Relaxed surfaces of SiCo3 (Cmmm)

Miller indices refer to the conventional cell with roughly a = 3.9 Å, b = 35.1 Å, c = 5.6 Å. A slab's termination, or an adsorbate's site, needn't be the most stable one. Unless it was free, the lattice is the bulk crystal's, which may come from another functional.

A (010) slab (27 Co and 9 Si atoms, net moment 39.7 μB), relaxed in r2SCAN:
36
Lattice="3.8793 0 0 0 5.6373 0 0 0 29.629" pbc="T T F"
Si 0 2.819 6.916
Co 0 0 7.102
Co 1.94 1.51 7.075
Co 1.94 4.127 7.075
Co 1.94 0 8.832
Co 0 1.466 8.972
Si 1.94 2.819 9.024
Co 0 4.171 8.972
Si 0 0 10.903
Co 1.94 1.388 10.902
Co 0 2.819 10.938
Co 1.94 4.25 10.902
Si 1.94 2.819 12.845
Co 1.94 0 12.874
Co 0 1.409 12.865
Co 0 4.228 12.865
Si 0 0 14.815
Co 1.94 1.421 14.815
Co 0 2.819 14.815
Co 1.94 4.216 14.815
Co 1.94 0 16.755
Co 0 1.409 16.764
Si 1.94 2.819 16.784
Co 0 4.228 16.764
Si 0 0 18.726
Co 1.94 1.388 18.727
Co 0 2.819 18.691
Co 1.94 4.25 18.727
Si 1.94 2.819 20.605
Co 0 1.466 20.657
Co 0 4.171 20.657
Co 1.94 0 20.797
Co 0 0 22.527
Co 1.94 1.51 22.554
Co 1.94 4.127 22.554
Si 0 2.819 22.713

A (021) slab (54 Co and 18 Si atoms, net moment 81.6 μB), relaxed in r2SCAN with the first 26 atoms held:
72
Lattice="3.8793 0 0 -1.9396 18.4035 0 0 0 24.7914" pbc="T T F"
Co 1.94 15.813 10.649
Co 1.94 1.577 10.821
Co 0 5.703 10.942
Co 1.94 9.81 11.133
Si 0 13.913 11.261
Co 1.94 18.089 11.397
Co 1.94 3.926 11.514
Co 0 7.992 11.784
Co 1.94 12.122 11.837
Co 0 16.239 11.974
Si 0 1.976 12.141
Co 1.94 6.151 12.376
Si 0 10.326 12.415
Co 1.94 14.401 12.584
Co 1.94 0.114 12.74
Co 0 4.295 12.908
Si 1.94 8.413 13.031
Co 0 12.528 13.219
Si 1.94 16.677 13.333
Co 1.94 2.422 13.446
Si 0 6.537 13.635
Co 1.94 10.655 13.758
Co 0 14.836 13.925
Co 0 0.549 14.082
Si 1.94 4.624 14.25
Co 0 8.798 14.289
Co 1.939 4.301 7.105
Co 1.942 12.653 7.347
Co -0.007 16.492 7.432
Co 0 2.733 7.57
Si 1.939 6.619 7.654
Co 0 10.872 7.947
Si 1.937 14.937 8.006
Co 1.943 0.431 8.119
Si -0.001 4.917 8.214
Co 1.94 8.927 8.438
Co 0.004 13.178 8.408
Co 1.937 17.264 8.677
Si 1.94 2.823 8.853
Co 0 7.101 8.957
Si 1.94 11.245 9.189
Co 0.003 1.114 9.325
Co 0 15.347 9.405
Co 1.939 5.207 9.563
Co 0 9.354 9.695
Co 1.943 13.535 9.94
Si 0.007 17.671 10.107
Co 0 3.395 10.169
Co 1.939 7.474 10.355
Co 0 11.69 10.495
Si 1.946 12.934 14.538
Co 0.002 17.096 14.629
Co 0.007 2.82 14.831
Co 1.936 6.943 14.899
Co 0.004 11.076 15.157
Co 1.939 15.243 15.229
Si 1.932 1.002 15.406
Co -0.003 5.164 15.459
Co 0.003 13.446 15.773
Co 1.942 9.145 15.853
Co 1.942 17.432 16.144
Co 1.942 3.276 16.157
Co -0.006 7.425 16.335
Co 1.944 11.534 16.481
Si 0.001 15.661 16.554
Co -0.004 1.372 16.69
Co 1.936 5.597 16.938
Co 0.002 9.754 17.012
Si 0.003 3.749 17.241
Co 0 17.951 17.199
Co 1.944 13.849 17.295
Si 0.005 12.135 17.598
